Relaxed structures: I-4 Cu2ZnGeTe4(001) on F-43m AlP(100)

4 cells of Cu2ZnGeTe4(001) on 10 of AlP(100), with [010] along [02-1]; the film is strained by +1.9% and +1.9% in the plane and −2.4% along its normal. The learned potential PET-MAD placed the film on the substrate, for up to three pairs of terminations. DFT then relaxed up to 6 Å on each side of the interface, with the rest of the substrate held and the rest of the film rigid, and the same atoms of each slab alone.

The strained slab of I-4 Cu2ZnGeTe4(001) alone (32 Cu, 16 Ge, 64 Te and 16 Zn atoms), relaxed in r2SCAN+rVV10:
128
Lattice="-3.8633 11.59 0 -11.59 -3.8633 0 0 0 35.84" pbc="T T F"
Ge -6.63 9.471 7.086
Ge -12.105 2.397 7.553
Te -10.472 -1.102 7.874
Te -8.261 3.142 7.917
Te -12.208 4.966 7.864
Te -6.65 6.728 7.879
Te -4.457 10.813 7.907
Te -4.997 0.088 7.976
Cu -9.989 1.36 7.974
Te -10.276 9.2 8.026
Te -2.692 4.905 8.105
Cu -4.981 8.438 8.761
Cu -2.784 -0.383 9.266
Cu -10.459 3.57 9.319
Cu -8.569 -1.916 9.365
Zn -12.428 -0.353 9.378
Zn -6.664 1.751 9.383
Zn -14.19 5.682 9.395
Cu -4.745 5.831 9.398
Zn -8.638 7.619 9.405
Te -1.847 1.57 10.848
Te -5.616 3.794 10.815
Te -9.51 5.528 10.823
Te -13.337 7.742 10.842
Te -11.489 1.762 10.902
Te -3.651 7.581 10.916
Te -7.562 -0.171 10.951
Te -7.597 9.525 10.967
Cu -11.42 -3.014 12.353
Cu -5.625 -1.082 12.353
Ge -9.489 0.849 12.355
Cu -13.352 2.781 12.353
Ge -3.694 2.78 12.355
Cu -7.557 4.713 12.353
Ge -11.421 6.644 12.355
Ge -5.626 8.575 12.355
Te -10.514 -1.091 13.833
Te -4.718 0.84 13.833
Te -8.47 2.793 13.831
Te -12.445 4.704 13.833
Te -2.675 4.725 13.831
Te -6.65 6.635 13.833
Te -10.402 8.588 13.831
Te -4.607 10.52 13.831
Zn -8.523 -2.041 15.269
Cu -12.387 -0.108 15.266
Zn -2.728 -0.109 15.269
Cu -6.592 1.824 15.266
Zn -10.454 3.754 15.269
Cu -14.319 5.687 15.266
Zn -4.659 5.686 15.269
Cu -8.524 7.619 15.266
Te -7.562 -0.052 16.705
Te -11.408 1.762 16.704
Te -1.767 1.88 16.705
Te -5.613 3.693 16.704
Te -9.494 5.743 16.705
Te -13.34 7.557 16.704
Te -3.699 7.675 16.705
Te -7.545 9.488 16.704
Ge -11.421 -3.015 18.18
Ge -5.626 -1.083 18.18
Cu -9.489 0.849 18.178
Ge -13.352 2.78 18.18
Cu -3.693 2.781 18.178
Ge -7.557 4.712 18.18
Cu -11.42 6.644 18.178
Cu -5.625 8.576 18.178
Te -10.402 -1.07 19.655
Te -4.607 0.862 19.655
Te -8.582 2.772 19.658
Te -12.333 4.725 19.655
Te -2.787 4.704 19.658
Te -6.538 6.657 19.655
Te -10.514 8.567 19.658
Te -4.719 10.499 19.658
Cu -8.524 -2.04 21.091
Zn -12.386 -0.109 21.094
Cu -2.729 -0.108 21.091
Zn -6.591 1.822 21.094
Cu -10.455 3.756 21.091
Zn -14.318 5.686 21.094
Cu -4.66 5.687 21.091
Zn -8.523 7.617 21.094
Te -7.545 -0.17 22.529
Te -1.75 1.762 22.529
Te -11.425 1.88 22.53
Te -5.63 3.812 22.53
Te -9.476 5.625 22.529
Te -3.681 7.557 22.529
Te -13.357 7.675 22.53
Te -7.562 9.607 22.53
Cu -11.42 -3.014 24.003
Cu -5.625 -1.082 24.003
Ge -9.489 0.849 24.005
Cu -13.352 2.781 24.003
Ge -3.694 2.78 24.005
Cu -7.557 4.713 24.003
Ge -11.421 6.644 24.005
Ge -5.626 8.575 24.005
Te -4.801 0.893 25.408
Te -2.675 4.698 25.447
Te -12.527 4.756 25.408
Te -10.401 8.561 25.447
Te -8.525 2.83 25.543
Te -4.662 10.557 25.543
Te -10.497 -1.059 25.563
Te -6.634 6.668 25.563
Zn -8.429 -1.935 26.956
Zn -2.896 -0.201 26.982
Cu -12.411 -0.069 26.97
Zn -10.623 3.662 26.982
Zn -4.565 5.792 26.956
Cu -8.548 7.657 26.97
Cu -6.567 1.901 27.061
Cu -14.294 5.765 27.061
Cu -4.013 1.99 27.682
Cu -11.739 5.854 27.682
Te -6.862 -0.349 28.422
Te -1.563 1.738 28.437
Te -12.141 2.051 28.429
Te -9.289 5.602 28.437
Te -2.999 7.378 28.422
Te -8.278 9.778 28.429
Te -5.46 3.879 28.63
Te -13.187 7.743 28.63
Ge -8.043 3.145 28.745
Ge -4.18 10.871 28.745

The interface (70 Al, 32 Cu, 16 Ge, 70 P, 64 Te and 16 Zn atoms), relaxed in r2SCAN+rVV10:
268
Lattice="-3.8633 11.59 0 -11.59 -3.8633 0 0 0 56" pbc="T T F"
P -5.793 -0.013 7.247
P -9.656 3.85 7.247
P -1.93 3.85 7.247
P -13.52 7.714 7.247
P -5.793 7.714 7.247
Al -12.085 0.002 8.943
Al -7.234 -0.001 8.939
Al -4.359 0.002 8.943
Al -11.097 3.862 8.939
Al -8.222 3.865 8.943
Al -3.37 3.862 8.939
Al -14.96 7.725 8.939
Al -12.085 7.729 8.943
Al -7.234 7.725 8.939
Al -4.359 7.729 8.943
P -11.588 -1.932 10.211
P -7.73 -1.929 10.214
P -11.594 1.934 10.214
P -7.725 1.931 10.211
P -3.867 1.934 10.214
P -11.588 5.794 10.211
P -7.73 5.797 10.214
P -3.861 5.794 10.211
P -7.725 9.658 10.211
P -3.867 9.661 10.214
Al -9.658 -1.901 11.594
Al -9.657 1.899 11.589
Al -1.93 1.899 11.589
Al -13.521 1.963 11.594
Al -5.795 1.963 11.594
Al -13.52 5.763 11.589
Al -9.658 5.826 11.594
Al -5.794 5.763 11.589
Al -9.657 9.626 11.589
Al -5.795 9.689 11.594
P -5.794 -0.003 12.93
P -9.658 3.861 12.93
P -1.931 3.861 12.93
P -13.521 7.724 12.93
P -5.794 7.724 12.93
P -9.659 0 12.969
P -1.932 0 12.969
P -13.522 3.864 12.969
P -5.795 3.864 12.969
P -9.659 7.727 12.969
Al -11.59 0 14.311
Al -7.727 0 14.311
Al -3.863 0 14.311
Al 0 0 14.311
Al -11.59 3.863 14.311
Al -7.727 3.863 14.311
Al -3.863 3.863 14.311
Al -11.59 7.727 14.311
Al -7.727 7.727 14.311
Al -3.863 7.727 14.311
P -11.59 -1.932 15.677
P -7.727 -1.932 15.677
P -11.59 1.932 15.677
P -7.727 1.932 15.677
P -3.863 1.932 15.677
P -11.59 5.795 15.677
P -7.727 5.795 15.677
P -3.863 5.795 15.677
P -7.727 9.658 15.677
P -3.863 9.658 15.677
Al -9.658 -1.932 17.043
Al -5.795 -1.932 17.043
Al -9.658 1.932 17.043
Al -5.795 1.932 17.043
Al -1.932 1.932 17.043
Al -13.522 5.795 17.043
Al -9.658 5.795 17.043
Al -5.795 5.795 17.043
Al -1.932 5.795 17.043
Al -5.795 9.658 17.043
P -9.658 0 18.409
P -5.795 0 18.409
P -1.932 0 18.409
P -13.522 3.863 18.409
P -9.658 3.863 18.409
P -5.795 3.863 18.409
P -1.932 3.863 18.409
P -13.522 7.727 18.409
P -9.658 7.727 18.409
P -5.795 7.727 18.409
Al -11.59 0 19.774
Al -7.727 0 19.774
Al -3.863 0 19.774
Al 0 0 19.774
Al -11.59 3.863 19.774
Al -7.727 3.863 19.774
Al -3.863 3.863 19.774
Al -11.59 7.727 19.774
Al -7.727 7.727 19.774
Al -3.863 7.727 19.774
P -7.743 -1.94 21.138
P -11.558 5.796 21.111
P -7.77 5.791 21.149
P -3.833 5.785 21.099
P -7.796 9.662 21.12
P -11.618 -1.914 21.18
P -11.61 1.917 21.163
P -7.708 1.93 21.171
P -3.877 1.947 21.162
P -3.874 9.667 21.155
Al -5.774 5.798 22.404
Al -9.657 -1.947 22.518
Al -9.661 1.893 22.507
Al -13.47 5.767 22.459
Al -1.966 5.791 22.539
Al -9.701 9.565 22.535
Al -5.873 9.74 22.458
Al -5.783 1.937 22.578
Al -1.975 2.028 22.567
Al -9.695 5.802 22.564
P -5.848 7.745 23.678
P -13.423 7.678 23.82
P -5.797 -0.097 23.864
P -9.685 -0.035 23.936
P -2.008 0.082 23.876
P -9.736 3.819 23.861
P -13.546 3.865 23.855
P -5.751 3.962 23.888
P -9.697 7.691 24.039
P -2.011 3.945 24.06
Al -3.963 8.207 25.044
Al -11.538 -3.819 25.057
Al -7.761 3.952 25.122
Al -7.706 0.187 25.201
Al -7.626 7.663 25.243
Al -11.617 -0.138 25.341
Al -3.92 0.005 25.329
Al -11.647 3.659 25.265
Al -3.954 4.452 25.39
Al -11.671 7.445 25.419
P -6.971 9.606 26.343
P -7.417 2.1 26.419
P -4.564 6.481 26.417
P -11.037 -2.045 26.462
P -11.971 5.455 26.623
Cu -4.747 9.987 26.598
Ge -5.247 1.395 26.954
Te -8.25 5.703 27.039
Te -11.141 1.777 27.176
Ge -14.103 5.884 27.518
Te -6.684 -0.617 28.042
Te -4.25 3.541 27.972
Te -11.797 8.297 27.969
Te -1.143 0.888 28.051
Cu -8.697 2.09 28.237
Te -3.136 7.225 28.331
Cu -11.092 5.847 28.658
Te -7.052 8.799 28.655
Zn -6.495 4.745 28.822
Zn -14.255 8.021 29.233
Zn -12.533 2.333 29.4
Cu -2.621 2.323 29.545
Cu -4.866 8.284 29.803
Zn -4.969 -1.417 29.869
Cu -8.233 0.26 29.868
Te -7.747 2.601 30.641
Te -11.635 4.423 30.75
Te -9.738 -1.444 30.912
Te -1.847 4.285 30.94
Te -3.891 0.652 30.971
Te -5.91 6.274 30.952
Te -9.752 8.055 31.022
Te -3.796 10.17 31.013
Ge -7.753 -2.406 32.403
Cu -11.615 -0.474 32.401
Ge -1.958 -0.475 32.403
Cu -5.82 1.457 32.401
Ge -9.684 3.389 32.403
Cu -13.547 5.321 32.401
Ge -3.889 5.32 32.403
Cu -7.752 7.252 32.401
Te -6.733 -0.462 33.878
Te -10.709 1.448 33.88
Te -0.938 1.47 33.878
Te -4.914 3.38 33.88
Te -8.665 5.333 33.878
Te -12.64 7.243 33.88
Te -2.87 7.265 33.878
Te -6.845 9.175 33.88
Cu -10.651 -3.363 35.314
Cu -4.856 -1.431 35.314
Zn -8.718 0.499 35.317
Cu -12.582 2.432 35.314
Zn -2.923 2.43 35.317
Cu -6.787 4.364 35.314
Zn -10.649 6.294 35.317
Zn -4.854 8.225 35.317
Te -9.672 -1.494 36.752
Te -3.877 0.438 36.752
Te -7.757 2.488 36.752
Te -11.603 4.301 36.752
Te -1.962 4.42 36.752
Te -5.808 6.233 36.752
Te -9.689 8.283 36.752
Te -3.894 10.215 36.752
Cu -7.752 -2.406 38.225
Ge -11.616 -0.475 38.228
Cu -1.957 -0.474 38.225
Ge -5.821 1.457 38.228
Cu -9.684 3.389 38.225
Ge -13.548 5.32 38.228
Cu -3.889 5.321 38.225
Ge -7.753 7.252 38.228
Te -6.845 -0.483 39.705
Te -1.05 1.448 39.705
Te -10.597 1.47 39.703
Te -4.802 3.401 39.703
Te -8.777 5.312 39.705
Te -2.982 7.243 39.705
Te -12.529 7.265 39.703
Te -6.733 9.196 39.703
Zn -10.649 -3.365 41.142
Zn -4.854 -1.433 41.142
Cu -8.719 0.5 41.139
Zn -12.581 2.43 41.142
Cu -2.924 2.432 41.139
Zn -6.786 4.362 41.142
Cu -10.651 6.295 41.139
Cu -4.856 8.227 41.139
Te -9.689 -1.375 42.577
Te -3.894 0.556 42.577
Te -7.74 2.37 42.577
Te -1.945 4.301 42.577
Te -11.621 4.42 42.577
Te -5.826 6.351 42.577
Te -9.671 8.165 42.577
Te -3.877 10.096 42.577
Ge -7.753 -2.406 44.053
Cu -11.615 -0.474 44.05
Ge -1.958 -0.475 44.053
Cu -5.82 1.457 44.05
Ge -9.684 3.389 44.053
Cu -13.547 5.321 44.05
Ge -3.889 5.32 44.053
Cu -7.752 7.252 44.05
Te -6.733 -0.489 45.494
Te -4.996 3.433 45.456
Te -2.87 7.238 45.494
Te -12.723 7.296 45.456
Te -10.692 1.481 45.61
Te -0.994 1.507 45.591
Te -8.72 5.37 45.591
Te -6.829 9.208 45.61
Cu -4.88 -1.393 47.018
Zn -8.624 0.605 47.004
Zn -3.092 2.339 47.029
Cu -12.607 2.47 47.018
Zn -10.818 6.202 47.029
Zn -4.761 8.332 47.004
Cu -10.626 -3.286 47.108
Cu -6.763 4.441 47.108
Cu -4.208 4.53 47.73
Cu -11.934 8.393 47.73
Te -4.609 0.728 48.477
Te -7.057 2.191 48.47
Te -1.758 4.278 48.485
Te -12.336 4.591 48.477
Te -14.784 6.054 48.47
Te -9.484 8.141 48.485
Te -9.518 -1.308 48.678
Te -5.655 6.419 48.678
Ge -12.102 -2.042 48.793
Ge -8.239 5.685 48.793
